Relaxed structures: F-43m InP(110) on F-43m TiNiSn(110)

1 cell of InP(110) on 1 of TiNiSn(110), with [1-10] along [1-10]; the film is strained by +0.1% and +0.1% in the plane and +0.0% along its normal. The learned potential PET-MAD placed the film on the substrate, for up to three pairs of terminations. DFT then relaxed up to 6 Å on each side of the interface, with the rest of the substrate held and the rest of the film rigid, and the same atoms of each slab alone.

The interface (11 In, 11 Ni, 11 P, 11 Sn and 11 Ti atoms), relaxed in r2SCAN+rVV10:
55
Lattice="4.1671 0 0 0 5.8931 0 0 0 57.6" pbc="T T F"
Sn 0.001 2.871 6.764
Ni 2.085 4.353 7.039
Ti 0.001 5.792 7.051
Sn 2.084 0.012 9.026
Ni 0 1.463 8.987
Ti 2.086 2.945 8.956
Ti 0.001 0.003 11.085
Sn 0 2.948 11.063
Ni 2.084 4.418 11.082
Sn 2.084 0 13.148
Ni 0 1.473 13.148
Ti 2.084 2.947 13.148
Ti 0 0 15.231
Sn 0 2.947 15.231
Ni 2.084 4.42 15.231
Sn 2.084 0 17.315
Ni 0 1.473 17.315
Ti 2.084 2.947 17.315
Ti 0 0 19.398
Sn 0 2.947 19.398
Ni 2.084 4.42 19.398
Sn 2.084 0 21.482
Ni 0 1.473 21.482
Ti 2.084 2.947 21.482
Sn 4.167 2.943 23.564
Ni 2.083 4.419 23.559
Ti 4.167 5.889 23.553
Sn 2.083 0.025 25.616
Ni 4.166 1.471 25.647
Ti 2.083 2.961 25.647
Ti 4.166 0.007 27.742
Sn 4.166 2.998 27.687
Ni 2.082 4.501 27.688
P 2.082 5.653 29.575
In 4.165 1.467 30.052
In 2.081 4.38 31.8
P 4.165 2.908 32.052
P 2.081 5.787 33.97
In 4.164 1.356 34.068
P 4.164 2.874 36.098
In 2.08 4.347 36.098
In 4.164 1.401 38.179
P 2.08 5.821 38.179
P 4.164 2.874 40.259
In 2.08 4.347 40.259
In 4.164 1.401 42.34
P 2.08 5.821 42.34
P 4.164 2.874 44.42
In 2.08 4.347 44.42
In 0.001 1.376 46.463
P 2.085 5.789 46.526
P 0.007 2.866 48.557
In 2.091 4.328 48.655
In 0.001 0.98 50.215
P 2.087 5.642 50.871

The strained slab of F-43m InP(110) alone (11 In and 11 P atoms), relaxed in r2SCAN+rVV10:
22
Lattice="4.1671 0 0 0 5.8931 0 0 0 34.56" pbc="T T F"
P 2.076 5.637 6.653
In 4.16 0.977 7.317
In 2.077 4.343 8.869
P 4.161 2.871 8.979
P 2.078 5.79 11.014
In 4.161 1.378 11.068
P 4.16 2.873 13.12
In 2.077 4.346 13.12
In 4.16 1.4 15.2
P 2.077 5.82 15.2
P 4.16 2.873 17.281
In 2.077 4.346 17.281
In 4.16 1.4 19.362
P 2.077 5.82 19.362
P 4.16 2.873 21.442
In 2.077 4.346 21.442
In 4.164 1.375 23.485
P 2.082 5.788 23.548
P 0.004 2.865 25.579
In 2.087 4.327 25.677
In 4.165 0.979 27.237
P 2.084 5.641 27.893
